Relaxed structures from a DFT study of an adlayer of Cp on Al-terminated Al3Ta(110)

They can include metastable forms and reference structures, such as a clean host or a free molecule. Learned potentials proposed many of the starting structures, and made any amorphous part.

A slab (Al88C45H45Ta24), relaxed in rev-vdW-DF2 with the first 64 atoms held:
202
Lattice="13.8361 0 0 -3.2695 13.4442 0 0 0 27.5" pbc="T T F"
Al 2.39 0.84 6
Al 9.308 0.84 6
Al 0.252 2.521 6
Al 7.17 2.521 6
Al 5.032 4.201 6
Al 11.95 4.201 6
Al 2.893 5.882 6
Al 9.811 5.882 6
Al 0.755 7.562 6
Al 7.673 7.562 6
Al -1.383 9.243 6
Al 5.535 9.243 6
Al 3.397 10.923 6
Al 10.315 10.923 6
Al 1.259 12.604 6
Al 8.177 12.604 6
Al 0 0 7.36
Ta 6.918 0 7.36
Al 4.78 1.681 7.36
Ta 11.698 1.681 7.36
Ta 2.642 3.361 7.36
Al 9.56 3.361 7.36
Al 0.503 5.042 7.36
Ta 7.421 5.042 7.36
Ta -1.635 6.722 7.36
Al 5.283 6.722 7.36
Ta 3.145 8.403 7.36
Al 10.063 8.403 7.36
Al 1.007 10.083 7.36
Ta 7.925 10.083 7.36
Ta -1.131 11.764 7.36
Al 5.787 11.764 7.36
Al 2.39 0.84 8.72
Al 9.308 0.84 8.72
Al 0.252 2.521 8.72
Al 7.17 2.521 8.72
Al 5.032 4.201 8.72
Al 11.95 4.201 8.72
Al 2.893 5.882 8.72
Al 9.811 5.882 8.72
Al 0.755 7.562 8.72
Al 7.673 7.562 8.72
Al -1.383 9.243 8.72
Al 5.535 9.243 8.72
Al 3.397 10.923 8.72
Al 10.315 10.923 8.72
Al 1.259 12.604 8.72
Al 8.177 12.604 8.72
Ta 0 0 10.079
Al 6.918 0 10.079
Ta 4.78 1.681 10.079
Al 11.698 1.681 10.079
Al 2.642 3.361 10.079
Ta 9.56 3.361 10.079
Ta 0.503 5.042 10.079
Al 7.421 5.042 10.079
Al -1.635 6.722 10.079
Ta 5.283 6.722 10.079
Al 3.145 8.403 10.079
Ta 10.063 8.403 10.079
Ta 1.007 10.083 10.079
Al 7.925 10.083 10.079
Al -1.131 11.764 10.079
Ta 5.787 11.764 10.079
Al 9.311 0.846 11.434
Al 0.249 2.527 11.439
Al 7.171 2.52 11.431
Al 5.025 4.2 11.439
Al 11.956 4.201 11.435
Al 2.894 5.876 11.418
Al 0.747 7.557 11.433
Al 7.674 7.552 11.37
Al -1.39 9.241 11.428
Al 3.401 10.92 11.433
Al 10.32 10.926 11.432
Al 1.255 12.602 11.433
Al 8.186 12.604 11.429
Al 2.388 0.834 11.491
Al 9.806 5.882 11.481
Al 5.526 9.239 11.456
Ta 6.93 0.004 12.739
Ta 11.702 1.683 12.738
Ta 7.399 5.036 12.71
Ta 12.191 6.709 12.726
Ta 3.129 8.382 12.708
Ta 7.928 10.057 12.726
Ta -1.129 11.751 12.714
Ta 2.629 3.354 12.752
Al 5.261 6.706 12.921
Al 1.008 10.088 12.945
Al 9.555 3.379 12.958
Al 0.485 5.043 12.978
Al -3.254 13.437 12.984
Al 4.725 1.633 13.103
Al 10.065 8.358 13.078
Al 5.754 11.688 13.06
Al 7.644 7.54 13.971
Al 9.305 0.813 14.147
Al 7.147 2.49 14.139
Al 2.87 5.849 14.109
Al -1.363 9.286 14.128
Al 3.417 10.763 14.149
Al 10.289 10.869 14.131
Al 8.158 12.548 14.131
Al 0.22 2.516 14.173
Al 5.008 4.185 14.161
Al 11.939 4.196 14.175
Al 0.782 7.588 14.162
Al 1.255 12.594 14.157
Al 9.772 5.842 14.336
Al 5.506 9.13 14.252
Al 2.327 0.816 14.368
H 9.446 3.436 15.598
H 0.554 4.886 15.638
H 3.82 12.282 15.602
H 1.048 10.998 15.695
H 3.961 7.146 15.9
H 12.612 0.212 15.964
C 8.863 2.594 15.954
C -0.14 4.16 16.048
H 11.817 8.258 16.035
H 6.003 5.513 16.112
H 8.19 5.964 16.124
C 3.843 6.081 16.088
C 3.189 11.509 16.105
H -2.593 11.849 16.099
C 1.711 11.789 16.114
H -0.673 12.741 16.063
C 4.972 5.159 16.183
H -0.086 6.684 16.152
H 9.899 8.054 16.154
H 7.953 8.641 16.247
H 5.934 10.292 16.243
C 10.191 11.595 16.229
C 9.13 12.603 16.16
C 0.122 7.752 16.288
C -1.028 8.678 16.255
H 4.547 1.152 16.389
H 10.48 1.165 16.42
C 9.41 1.353 16.386
C 7.505 2.655 16.391
C 12.335 4.389 16.426
C 5.774 9.206 16.364
C 2.446 0.307 16.485
H 1.258 2.493 16.525
C 0.235 2.858 16.481
H 6.95 3.587 16.451
H 11.863 5.372 16.49
C 9.226 5.924 16.488
C 6.969 8.402 16.639
C 2.775 5.491 16.808
C 9.916 7.176 16.799
C 3.658 0.968 16.99
C 4.531 4.066 16.981
H 1.788 5.913 16.954
C 8.08 12.134 16.997
C 9.736 10.584 17.115
C 8.404 0.702 17.157
C 7.249 1.471 17.151
C 12.959 2.319 17.193
C 11.922 3.236 17.162
H 7.138 12.641 17.174
H 5.13 3.211 17.271
C 3.189 4.258 17.322
C 4.799 8.763 17.347
C -0.841 9.6 17.311
C 0.942 8.184 17.373
H 3.777 9.126 17.42
H 10.289 9.701 17.416
C 3.582 11.499 17.483
C 1.366 11.948 17.497
H 6.313 1.198 17.631
H 10.958 3.122 17.64
H -1.502 10.426 17.568
C 8.447 10.904 17.557
C 1.555 0.264 17.656
H 12.944 1.367 17.713
C 9.422 5.098 17.676
C 6.697 7.534 17.684
H 1.881 7.735 17.69
H -2.683 13.223 17.693
H 5.254 13.204 17.675
H 4.609 11.394 17.827
H 2.569 3.569 17.885
H 8.955 4.134 17.852
H 0.349 12.014 17.877
C 10.559 7.051 18.013
C 0.351 9.287 17.985
H 7.39 6.814 18.119
C 5.358 7.763 18.12
H 7.833 10.291 18.213
C 3.472 1.324 18.303
C 2.5 11.786 18.305
H 11.227 7.778 18.473
C 10.221 5.773 18.569
C 2.172 0.872 18.72
H 0.752 9.813 18.846
H 4.176 1.868 18.933
H 4.845 7.201 18.901
H 2.523 11.867 19.392
H 10.558 5.4 19.535
H 1.752 0.989 19.719

A slab (Al88C50H50Ta24), relaxed in rev-vdW-DF2 with the first 64 atoms held:
212
Lattice="13.8361 0 0 -3.2695 13.4442 0 0 0 27.5" pbc="T T F"
Al 2.39 0.84 6
Al 9.308 0.84 6
Al 0.252 2.521 6
Al 7.17 2.521 6
Al 5.032 4.201 6
Al 11.95 4.201 6
Al 2.893 5.882 6
Al 9.811 5.882 6
Al 0.755 7.562 6
Al 7.673 7.562 6
Al -1.383 9.243 6
Al 5.535 9.243 6
Al 3.397 10.923 6
Al 10.315 10.923 6
Al 1.259 12.604 6
Al 8.177 12.604 6
Al 0 0 7.36
Ta 6.918 0 7.36
Al 4.78 1.681 7.36
Ta 11.698 1.681 7.36
Ta 2.642 3.361 7.36
Al 9.56 3.361 7.36
Al 0.503 5.042 7.36
Ta 7.421 5.042 7.36
Ta -1.635 6.722 7.36
Al 5.283 6.722 7.36
Ta 3.145 8.403 7.36
Al 10.063 8.403 7.36
Al 1.007 10.083 7.36
Ta 7.925 10.083 7.36
Ta -1.131 11.764 7.36
Al 5.787 11.764 7.36
Al 2.39 0.84 8.72
Al 9.308 0.84 8.72
Al 0.252 2.521 8.72
Al 7.17 2.521 8.72
Al 5.032 4.201 8.72
Al 11.95 4.201 8.72
Al 2.893 5.882 8.72
Al 9.811 5.882 8.72
Al 0.755 7.562 8.72
Al 7.673 7.562 8.72
Al -1.383 9.243 8.72
Al 5.535 9.243 8.72
Al 3.397 10.923 8.72
Al 10.315 10.923 8.72
Al 1.259 12.604 8.72
Al 8.177 12.604 8.72
Ta 0 0 10.079
Al 6.918 0 10.079
Ta 4.78 1.681 10.079
Al 11.698 1.681 10.079
Al 2.642 3.361 10.079
Ta 9.56 3.361 10.079
Ta 0.503 5.042 10.079
Al 7.421 5.042 10.079
Al -1.635 6.722 10.079
Ta 5.283 6.722 10.079
Al 3.145 8.403 10.079
Ta 10.063 8.403 10.079
Ta 1.007 10.083 10.079
Al 7.925 10.083 10.079
Al -1.131 11.764 10.079
Ta 5.787 11.764 10.079
Al 0.75 7.561 11.319
Al 9.309 0.857 11.436
Al 0.259 2.525 11.431
Al 7.177 2.53 11.437
Al 11.962 4.197 11.425
Al 5.528 9.236 11.35
Al 10.316 10.925 11.426
Al 1.262 12.613 11.39
Al 8.181 12.605 11.419
Al 2.406 0.843 11.459
Al 5.03 4.186 11.5
Al 2.885 5.871 11.47
Al 9.801 5.878 11.476
Al 7.652 7.542 11.489
Al -1.373 9.238 11.499
Al 3.399 10.931 11.497
Ta 11.713 1.675 12.712
Ta 7.412 5.019 12.731
Ta -1.628 6.697 12.735
Ta 3.133 8.407 12.722
Ta -1.113 11.758 12.725
Ta 6.922 0.02 12.755
Ta 2.632 3.357 12.75
Ta 7.903 10.079 12.755
Al -3.252 13.43 12.95
Al 4.776 1.706 12.993
Al 9.574 3.379 12.955
Al 0.511 5.009 12.969
Al 5.202 6.6 12.972
Al 1.021 10.107 13.007
Al 5.778 11.783 13.037
Al 10.015 8.342 13.105
Al 0.705 7.548 13.852
Al 5.508 9.246 13.911
Al 1.284 12.62 14.039
Al 10.308 10.893 14.133
Al 8.184 12.59 14.105
Al 2.385 0.774 14.223
Al 9.322 0.842 14.164
Al 0.225 2.456 14.154
Al 7.184 2.535 14.155
Al 11.976 4.145 14.158
Al 9.879 5.85 14.296
Al 2.883 5.973 14.33
Al 7.511 7.475 14.297
Al -1.408 9.213 14.319
Al 3.459 10.901 14.352
Al 4.911 4.063 14.474
H 5.452 7.087 15.546
H 9.808 3.224 15.575
H 0.506 4.78 15.657
H 2.907 7.961 15.759
H 5.285 0.822 15.879
C 9.135 2.462 15.955
C -0.164 4.005 16.011
H 8.44 5.646 15.992
H 0.42 6.795 15.988
H 9.329 8.235 16.023
H 0.259 9.074 15.979
H 1.311 10.975 16.029
H -2.585 12.405 16.011
H 12.291 0.364 16.084
H 3.025 1.965 16.108
C 6.365 7.367 16.111
C 10.261 11.964 16.107
C 9.024 12.72 16.129
C 3.042 0.858 16.212
H 2.344 4.235 16.238
H 3.572 12.45 16.178
H 7.307 3.65 16.341
C 9.438 5.974 16.334
C 2.69 7.008 16.266
C -0.786 9.271 16.306
C 4.435 0.427 16.434
C 0.247 2.704 16.437
C 7.782 2.674 16.354
H 5.96 9.577 16.427
C 3.503 11.387 16.434
H 10.571 0.876 16.514
C 9.538 1.194 16.456
H 1.281 2.391 16.478
C 12.351 4.231 16.498
H 4.755 5.228 16.514
H 11.853 5.198 16.532
C 4.572 4.14 16.596
C 1.297 6.728 16.636
C 2.21 10.724 16.58
C 9.974 10.685 16.646
H -0.578 11.508 16.608
C 9.479 7.398 16.705
C 8.035 11.878 16.72
H 10.687 9.883 16.803
C 3.148 3.908 16.889
C 6.212 8.615 16.867
H 6.991 12.14 16.877
H 6.808 5.321 16.963
C -0.825 10.546 17.043
C 8.616 10.64 16.999
C 6.687 6.376 17.147
H -1.317 7.205 17.115
C 8.46 0.674 17.226
C 7.401 1.569 17.17
C 13.046 2.188 17.264
C 12.005 3.103 17.298
C -1.204 8.268 17.302
C 2.333 0.411 17.408
H 8.109 9.772 17.395
C 3.422 6.825 17.518
C 4.299 10.881 17.532
H 1.276 0.555 17.611
C 9.706 5.272 17.599
C 2.271 9.837 17.643
H 6.44 1.46 17.66
H 9.604 4.201 17.733
H 4.468 7.053 17.667
C 1.247 13.254 17.674
H 13.079 1.252 17.818
C 5.237 3.66 17.828
H 5.32 11.17 17.764
H 5.191 13.186 17.779
H 11.091 2.98 17.866
C 1.238 6.318 17.948
C 9.758 7.508 18.04
H 1.473 9.177 17.978
C 3 3.354 18.133
H 6.289 3.757 18.071
H 2.146 12.859 18.145
C 6.474 8.385 18.192
C 3.553 9.961 18.245
C -1.213 10.308 18.334
C -0.043 13.265 18.273
C 6.774 6.988 18.366
H 0.345 5.983 18.474
C 2.558 6.4 18.498
C -1.431 8.896 18.497
H 2.056 3.09 18.609
C 9.903 6.188 18.595
H 9.848 8.438 18.595
C 4.3 3.193 18.711
H 6.471 9.13 18.988
H 3.892 9.393 19.109
H -1.366 11.052 19.112
H 7.016 6.501 19.309
H -0.272 12.868 19.26
H -1.744 8.411 19.421
H 2.831 6.163 19.526
H 10.085 5.961 19.646
H 4.507 2.792 19.703

A slab (Al88C50H50Ta24), relaxed in rev-vdW-DF2 with the first 64 atoms held:
212
Lattice="13.8361 0 0 -3.2695 13.4442 0 0 0 27.5" pbc="T T F"
Al 2.39 0.84 6
Al 9.308 0.84 6
Al 0.252 2.521 6
Al 7.17 2.521 6
Al 5.032 4.201 6
Al 11.95 4.201 6
Al 2.893 5.882 6
Al 9.811 5.882 6
Al 0.755 7.562 6
Al 7.673 7.562 6
Al -1.383 9.243 6
Al 5.535 9.243 6
Al 3.397 10.923 6
Al 10.315 10.923 6
Al 1.259 12.604 6
Al 8.177 12.604 6
Al 0 0 7.36
Ta 6.918 0 7.36
Al 4.78 1.681 7.36
Ta 11.698 1.681 7.36
Ta 2.642 3.361 7.36
Al 9.56 3.361 7.36
Al 0.503 5.042 7.36
Ta 7.421 5.042 7.36
Ta -1.635 6.722 7.36
Al 5.283 6.722 7.36
Ta 3.145 8.403 7.36
Al 10.063 8.403 7.36
Al 1.007 10.083 7.36
Ta 7.925 10.083 7.36
Ta -1.131 11.764 7.36
Al 5.787 11.764 7.36
Al 2.39 0.84 8.72
Al 9.308 0.84 8.72
Al 0.252 2.521 8.72
Al 7.17 2.521 8.72
Al 5.032 4.201 8.72
Al 11.95 4.201 8.72
Al 2.893 5.882 8.72
Al 9.811 5.882 8.72
Al 0.755 7.562 8.72
Al 7.673 7.562 8.72
Al -1.383 9.243 8.72
Al 5.535 9.243 8.72
Al 3.397 10.923 8.72
Al 10.315 10.923 8.72
Al 1.259 12.604 8.72
Al 8.177 12.604 8.72
Ta 0 0 10.079
Al 6.918 0 10.079
Ta 4.78 1.681 10.079
Al 11.698 1.681 10.079
Al 2.642 3.361 10.079
Ta 9.56 3.361 10.079
Ta 0.503 5.042 10.079
Al 7.421 5.042 10.079
Al -1.635 6.722 10.079
Ta 5.283 6.722 10.079
Al 3.145 8.403 10.079
Ta 10.063 8.403 10.079
Ta 1.007 10.083 10.079
Al 7.925 10.083 10.079
Al -1.131 11.764 10.079
Ta 5.787 11.764 10.079
Al 2.883 5.869 11.32
Al 9.305 0.851 11.427
Al 0.24 2.529 11.424
Al 7.174 2.531 11.419
Al 11.946 4.21 11.432
Al 7.689 7.554 11.422
Al 5.536 9.239 11.411
Al 3.392 10.919 11.413
Al 10.328 10.925 11.431
Al 1.255 12.608 11.399
Al 8.186 12.605 11.425
Al 2.396 0.836 11.493
Al 5.024 4.206 11.51
Al 9.812 5.889 11.498
Al 0.741 7.546 11.479
Al -1.38 9.236 11.492
Ta 11.69 1.68 12.716
Ta 2.604 3.366 12.743
Ta 7.413 5.05 12.723
Ta 3.136 8.359 12.715
Ta 7.949 10.084 12.706
Ta -1.126 11.759 12.725
Ta 12.201 6.717 12.758
Ta 3.66 13.44 12.825
Al 0.45 5.004 12.915
Al 4.734 1.706 13.039
Al 9.559 3.397 12.979
Al 5.298 6.714 12.955
Al 0.969 10.008 12.999
Al 5.796 11.716 12.966
Al -3.255 13.442 12.965
Al 10.05 8.354 13.12
Al 2.876 5.851 13.855
Al 1.181 12.589 14.014
Al 9.399 0.86 14.129
Al 7.129 2.6 14.1
Al 7.633 7.541 14.138
Al 5.499 9.193 14.092
Al 3.356 10.784 14.069
Al 10.299 10.881 14.147
Al 8.177 12.551 14.139
Al 0.175 2.488 14.151
Al 11.924 4.186 14.158
Al 0.692 7.405 14.34
Al -1.351 9.278 14.319
Al 2.321 0.864 14.389
Al 4.972 4.251 14.368
Al 9.808 5.843 14.363
H 7.28 0.196 14.742
C 3.238 12.803 15.146
H 0.353 4.957 15.581
H 10.455 13.319 15.614
H 4.999 0.863 15.753
H 4.767 6.255 15.799
H 6.511 10.373 15.81
H 8.112 3.465 15.901
H 2.002 5.949 15.907
H 4.873 11.485 15.905
C 9.821 12.502 15.948
C 2.111 13.301 15.913
H 10.162 1.991 16.038
C -0.278 4.162 15.952
H 3.128 8.375 15.99
H 8.375 8.742 16.02
H 0.511 9.071 16.016
C 3.814 11.736 15.973
C 7.974 2.401 16.11
C 6.222 9.339 16.061
C 9.172 1.535 16.178
H 7.137 5.14 16.197
H 8.468 6.279 16.163
C -0.501 9.478 16.233
H 0.164 11.614 16.183
C 0.181 2.868 16.34
C 4.901 5.258 16.266
C 1.475 6.855 16.29
C 7.36 8.409 16.26
H -0.075 13.368 16.337
H 1.241 2.636 16.431
C 12.22 4.325 16.409
H -2.482 10.962 16.444
C 10.295 11.223 16.4
C 8.492 12.67 16.447
H 11.265 0.19 16.468
C 2.536 0.779 16.523
H 11.722 5.29 16.489
C 9.488 5.984 16.456
H 10.415 8.053 16.549
H 4 2.54 16.61
C 2.421 7.922 16.683
C 6.25 5.053 16.81
C -0.299 10.831 16.765
C 3.238 1.941 17.109
C 7.103 1.979 17.149
C 12.955 2.261 17.078
C 11.884 3.138 17.129
C 10.198 7.118 17.063
C 5.333 9.099 17.157
C 9.283 10.67 17.23
C 3.071 11.679 17.191
C 2.066 12.623 17.162
C 8.948 0.662 17.288
H -1.351 7.701 17.31
C -1.123 8.753 17.344
H 4.383 9.596 17.298
C 8.193 11.537 17.255
H 6.128 2.405 17.366
C 4.015 5.053 17.424
H 2.935 5.159 17.437
H 13 1.286 17.546
H 8.92 4.031 17.5
C 9.419 4.991 17.545
C 7.096 7.707 17.458
H -2.324 12.955 17.541
C 1.582 0.385 17.578
C 0.795 6.502 17.556
H 10.957 2.978 17.665
H 0.054 5.719 17.682
H 6.368 13.352 17.657
H 9.363 9.728 17.767
H 7.267 11.363 17.802
C 7.706 0.935 17.861
H 7.768 7.012 17.953
C 5.841 8.095 17.967
C 2.241 8.211 18.009
H 3.291 11.039 18.041
H 1.37 12.845 17.968
C 6.168 4.73 18.137
C -0.728 10.881 18.064
C 2.723 2.197 18.355
C 10.534 6.807 18.356
C -1.276 9.598 18.413
C 4.782 4.75 18.518
C 1.252 7.319 18.55
H 2.757 8.974 18.59
H 7.273 0.419 18.714
C 1.715 1.218 18.653
C 10.038 5.491 18.656
H -0.698 11.749 18.721
H 7.003 4.503 18.799
H 5.345 7.654 18.829
H 3.007 3.017 19.006
H 11.082 7.437 19.053
H -1.698 9.348 19.386
H 4.413 4.566 19.527
H 1.147 1.161 19.582
H 10.151 4.978 19.611
H 0.902 7.322 19.582

A slab (Al88C50H50Ta24), relaxed in rev-vdW-DF2 with the first 64 atoms held:
212
Lattice="13.8361 0 0 -3.2695 13.4442 0 0 0 27.5" pbc="T T F"
Al 2.39 0.84 6
Al 9.308 0.84 6
Al 0.252 2.521 6
Al 7.17 2.521 6
Al 5.032 4.201 6
Al 11.95 4.201 6
Al 2.893 5.882 6
Al 9.811 5.882 6
Al 0.755 7.562 6
Al 7.673 7.562 6
Al -1.383 9.243 6
Al 5.535 9.243 6
Al 3.397 10.923 6
Al 10.315 10.923 6
Al 1.259 12.604 6
Al 8.177 12.604 6
Al 0 0 7.36
Ta 6.918 0 7.36
Al 4.78 1.681 7.36
Ta 11.698 1.681 7.36
Ta 2.642 3.361 7.36
Al 9.56 3.361 7.36
Al 0.503 5.042 7.36
Ta 7.421 5.042 7.36
Ta -1.635 6.722 7.36
Al 5.283 6.722 7.36
Ta 3.145 8.403 7.36
Al 10.063 8.403 7.36
Al 1.007 10.083 7.36
Ta 7.925 10.083 7.36
Ta -1.131 11.764 7.36
Al 5.787 11.764 7.36
Al 2.39 0.84 8.72
Al 9.308 0.84 8.72
Al 0.252 2.521 8.72
Al 7.17 2.521 8.72
Al 5.032 4.201 8.72
Al 11.95 4.201 8.72
Al 2.893 5.882 8.72
Al 9.811 5.882 8.72
Al 0.755 7.562 8.72
Al 7.673 7.562 8.72
Al -1.383 9.243 8.72
Al 5.535 9.243 8.72
Al 3.397 10.923 8.72
Al 10.315 10.923 8.72
Al 1.259 12.604 8.72
Al 8.177 12.604 8.72
Ta 0 0 10.079
Al 6.918 0 10.079
Ta 4.78 1.681 10.079
Al 11.698 1.681 10.079
Al 2.642 3.361 10.079
Ta 9.56 3.361 10.079
Ta 0.503 5.042 10.079
Al 7.421 5.042 10.079
Al -1.635 6.722 10.079
Ta 5.283 6.722 10.079
Al 3.145 8.403 10.079
Ta 10.063 8.403 10.079
Ta 1.007 10.083 10.079
Al 7.925 10.083 10.079
Al -1.131 11.764 10.079
Ta 5.787 11.764 10.079
Al 2.894 5.872 11.316
Al 9.306 0.85 11.424
Al 0.244 2.529 11.435
Al 7.171 2.527 11.424
Al 11.951 4.206 11.436
Al 7.683 7.558 11.353
Al 3.388 10.916 11.437
Al 10.326 10.932 11.409
Al 1.248 12.599 11.434
Al 8.188 12.608 11.436
Al 2.392 0.836 11.487
Al 5.027 4.206 11.491
Al 9.815 5.886 11.482
Al 0.748 7.555 11.475
Al -1.381 9.242 11.486
Al 5.535 9.24 11.466
Ta 6.915 0.006 12.737
Ta 11.696 1.694 12.733
Ta 2.615 3.359 12.748
Ta 7.419 5.049 12.711
Ta 3.153 8.365 12.712
Ta 7.934 10.071 12.723
Ta -1.134 11.761 12.715
Ta -1.631 6.719 12.757
Al 0.466 5.023 12.948
Al 5.297 6.719 12.947
Al 0.018 0.013 12.963
Al 9.562 3.397 12.962
Al 10.076 8.386 13.038
Al 0.959 10.023 13.005
Al 4.739 1.683 13.126
Al 5.746 11.69 13.054
Al 2.889 5.825 13.842
Al 7.685 7.552 13.92
Al 9.28 0.823 14.115
Al 7.146 2.514 14.128
Al 10.277 10.903 14.071
Al 1.26 12.612 14.148
Al 0.224 2.527 14.193
Al 11.937 4.178 14.179
Al 3.388 10.771 14.175
Al 8.144 12.584 14.161
Al 5.074 4.267 14.31
Al 9.859 5.895 14.31
Al 0.773 7.505 14.303
Al 5.556 9.138 14.273
Al -1.471 9.207 14.324
Al 2.326 0.83 14.351
H 0.318 5.095 15.591
H 9.03 3.624 15.737
H 2.592 7.909 15.693
H 0.942 11.16 15.706
H 3.758 12.28 15.671
H -2.8 12.09 15.779
H 12.538 0.52 15.885
H 4.238 5.984 15.935
C 8.599 2.669 16.015
C -0.247 4.272 16.008
H 8.312 5.69 15.998
H 9.416 8.212 16.03
H -0.048 9.384 15.971
C 10.004 11.846 16.05
H 5.59 10.526 16.132
C 3.13 11.493 16.15
H -0.525 12.879 16.076
C 9.351 1.464 16.22
C 4.907 5.153 16.222
H 2.21 5.263 16.181
C 1.671 11.837 16.203
C 9.021 12.936 16.157
H 10.439 1.456 16.26
C 1.736 7.498 16.262
C 5.658 9.438 16.324
C 2.452 0.431 16.448
C 9.316 5.965 16.367
H 6.688 6.519 16.372
C -1.072 9.261 16.387
H 4.481 1.454 16.478
C 7.273 2.438 16.467
H 1.35 2.781 16.513
C 0.287 3.025 16.464
C 12.243 4.377 16.456
H 11.667 5.298 16.476
H 6.511 3.202 16.601
H 7.885 9.384 16.586
C 9.477 7.379 16.729
C 8.467 0.534 16.849
C 6.131 5.698 16.809
C 1.973 6.141 16.78
H -0.976 7.036 16.86
C 7.21 1.113 16.976
C 3.577 1.185 17.023
C 6.924 9.082 16.973
H 3.566 8.965 17.064
C 9.689 10.911 17.07
H -1.288 11.402 17.091
H 5.473 12.969 17.134
H 3.436 3.71 17.172
C -1.142 8.05 17.216
C 4.631 8.879 17.209
H 10.198 9.968 17.223
C 13.105 2.42 17.264
C 11.978 3.224 17.253
C 4.363 4.266 17.256
C -1.287 10.351 17.341
C 8.214 12.625 17.285
H 6.32 0.641 17.385
C 1.498 8.282 17.488
H 1.362 9.361 17.528
C 3.548 11.423 17.528
C 1.506 0.295 17.572
C 9.554 5.252 17.633
C 1.347 11.949 17.591
H -2.691 13.178 17.554
H 7.441 13.264 17.701
H 13.208 1.491 17.809
H 11.057 3.024 17.789
H 9.383 4.19 17.78
C 8.606 11.393 17.815
H 4.577 11.331 17.863
H 0.352 12.095 18.001
C 6.313 5.157 18.056
C 1.831 6.121 18.147
C 9.797 7.473 18.062
C 6.663 8.39 18.126
C 3.295 1.491 18.329
C 5.223 4.259 18.326
C 5.237 8.252 18.265
C 2.48 11.698 18.374
C -1.401 8.412 18.522
C 9.841 6.153 18.623
C 1.57 7.457 18.586
H 9.96 8.393 18.618
C -1.479 9.837 18.603
H 8.128 10.877 18.645
C 2.02 0.922 18.673
H 7.132 5.378 18.736
H 1.918 5.241 18.782
H 7.404 7.965 18.799
H 3.928 2.057 19.006
H 4.723 7.71 19.058
H 5.117 3.681 19.243
H -1.499 7.719 19.357
H -1.673 10.42 19.503
H 2.52 11.735 19.462
H 1.421 7.769 19.619
H 1.543 0.986 19.652
H 10.038 5.914 19.669
